Relaxed point defects in MgCo2Al6O12 (I41/amd)

Each is one defect in a periodic cell, named by the atoms that it adds and removes. Nearby atoms may have rearranged, and its site needn't be the most stable one. Unless it was free, the lattice is the bulk crystal's, which may come from another functional.

One O vacancy (Al48Co16Mg8O95), relaxed in r2SCAN+U:
167
Lattice="0 -11.4545 0 -11.4545 28.6363 0 2.8636 -14.3181 -12.1498" pbc="T T T"
Al 0.021 -17.195 -12.139
Al -5.748 -0.013 -12.138
O 1.247 -21.485 -12.045
O 1.264 -15.752 -12.029
O -1.271 -10.025 -12.034
O -4.456 -4.297 -12.034
O -1.258 -4.302 -12.03
O -6.992 1.43 -12.028
O -4.47 1.425 -12.028
O -6.974 7.152 -12.045
Co -2.858 -7.161 -11.147
Co -2.868 -1.434 -11.147
Co -8.591 4.305 -11.147
Co -8.592 9.755 -10.957
O -0.001 -17.028 -10.231
O 0.003 -14.479 -10.238
O -0.002 -11.297 -10.239
Al 1.406 -10.007 -10.152
O -0.019 -8.747 -10.243
O -5.707 -3.019 -10.242
O -5.726 0.154 -10.23
O -5.73 2.703 -10.236
O -5.725 5.886 -10.238
Al -7.132 7.175 -10.151
Al 1.434 -15.769 -10.132
Al -1.437 -10.026 -10.131
Al -4.29 -4.299 -10.13
Al -1.419 -4.297 -10.126
Al -7.162 1.413 -10.131
Al -4.307 1.43 -10.125
O -2.869 -8.759 -10.009
O -2.86 -5.563 -10.008
O -2.858 -3.031 -10.009
O -2.867 0.164 -10.008
O -8.591 5.955 -10.038
O -8.591 11.582 -10.011
O -8.591 14.148 -10.02
Mg -0.007 -12.89 -9.122
Mg 0.005 -7.161 -9.115
Mg -5.731 -1.434 -9.114
Mg -5.72 4.293 -9.121
O 1.61 -9.969 -8.262
O -7.337 7.213 -8.262
O 1.6 -15.738 -8.222
O -1.597 -10.023 -8.22
O -4.13 -4.296 -8.219
O -1.598 -4.296 -8.216
O -4.128 1.431 -8.215
O -7.328 12.899 -8.222
Al -2.863 -8.585 -8.101
Al -2.861 -5.733 -8.101
Al -2.863 -2.858 -8.101
Al -2.865 -0.006 -8.101
Al -8.591 5.748 -8.121
Al -8.59 8.638 -8.105
Al -8.591 11.464 -8.104
Al -8.591 14.338 -8.116
O 1.583 -18.593 -7.978
O 1.59 -12.859 -8.01
O -1.586 -7.16 -7.99
O -4.141 -1.433 -7.989
O -1.589 -1.431 -7.991
O -7.318 4.324 -8.01
O -4.138 4.297 -7.992
O -7.309 10.043 -7.978
Co 0.008 -10.011 -7.093
Co 0.002 -4.293 -7.082
Co -5.73 1.435 -7.082
Co -5.734 7.172 -7.093
O -2.864 -5.895 -6.197
O -2.862 -2.694 -6.195
O -2.862 -0.167 -6.196
O -2.864 3.034 -6.196
O -8.59 8.769 -6.199
O -8.591 11.298 -6.191
O -8.591 14.507 -6.211
O -8.591 17.04 -6.218
Al 1.432 -12.872 -6.085
Al -1.431 -7.158 -6.075
Al -4.294 -1.43 -6.074
Al -1.43 -1.428 -6.078
Al -7.161 4.312 -6.086
Al -4.296 4.3 -6.08
Al -10.023 10.034 -6.066
Al -7.159 10.034 -6.067
O 0.005 -14.142 -5.962
O 0.003 -11.612 -5.964
O 0.003 -8.42 -5.955
O -0.002 -5.891 -5.951
O -5.725 -0.163 -5.951
O -5.733 3.042 -5.964
O -5.73 5.571 -5.965
O -5.729 8.763 -5.955
Co -2.858 -4.294 -5.068
Co -2.863 1.433 -5.07
Co -8.591 7.17 -5.067
Co -8.597 12.905 -5.074
O -1.276 -7.159 -4.161
O -4.449 -1.43 -4.159
O -1.271 -1.428 -4.165
O -7.009 4.305 -4.169
O -4.456 4.3 -4.167
O -7.003 10.027 -4.158
O -10.174 15.757 -4.169
O -10.179 21.48 -4.158
Al 0.002 -11.457 -4.05
Al -5.733 2.875 -4.054
Al -5.728 5.727 -4.053
Al -0.001 -8.581 -4.046
Al -0.002 -5.728 -4.046
Al 0.004 -2.857 -4.049
Al -5.724 8.6 -4.048
Al -5.727 11.453 -4.048
O -1.264 -10.021 -3.933
O -1.264 -4.293 -3.929
O -4.466 1.437 -3.937
O -6.991 7.163 -3.935
O -4.459 7.162 -3.934
O -10.188 12.89 -3.929
O -6.998 12.894 -3.935
O -10.188 18.618 -3.932
Mg -2.857 -1.438 -3.034
Mg -2.867 4.297 -3.039
Mg -8.591 10.026 -3.034
Mg -8.594 15.746 -3.033
O 0.001 -11.289 -2.141
O 0 -8.756 -2.138
O 0.001 -5.565 -2.143
O 0.001 -3.029 -2.143
O -5.733 2.701 -2.146
O -5.725 5.895 -2.145
O -5.723 8.425 -2.142
O -5.731 11.625 -2.144
Al -1.426 -4.298 -2.004
Al -4.293 1.432 -2.029
Al -1.438 1.431 -2.025
Al -7.162 7.157 -2.027
Al -4.283 7.161 -2.025
Al -10.028 12.884 -2.004
Al -7.172 12.891 -2.026
Al -10.017 18.613 -2.024
O -2.849 -3.025 -1.903
O -2.865 0.155 -1.916
O -2.868 2.705 -1.919
O -2.86 5.884 -1.914
O -8.594 11.614 -1.912
O -8.605 14.159 -1.902
O -8.59 17.337 -1.914
O -8.586 19.886 -1.917
Co 0 -7.153 -0.996
Co 0 -1.44 -0.999
Co -5.737 4.296 -1.006
Co -5.718 10.024 -1.007
O -1.573 -4.317 -0.088
O -4.131 1.428 -0.123
O -1.603 1.432 -0.12
O -7.324 7.154 -0.121
O -4.122 7.159 -0.121
O -7.332 12.887 -0.121
O -9.852 18.614 -0.118
O -9.882 24.32 -0.087
Al -2.863 -0.007 -0.001
Al -2.875 2.859 -0.007
Al -2.864 5.731 -0.006
Al -8.59 11.459 -0.005
Al -8.592 17.175 0.001
Al -8.579 20.041 -0.006
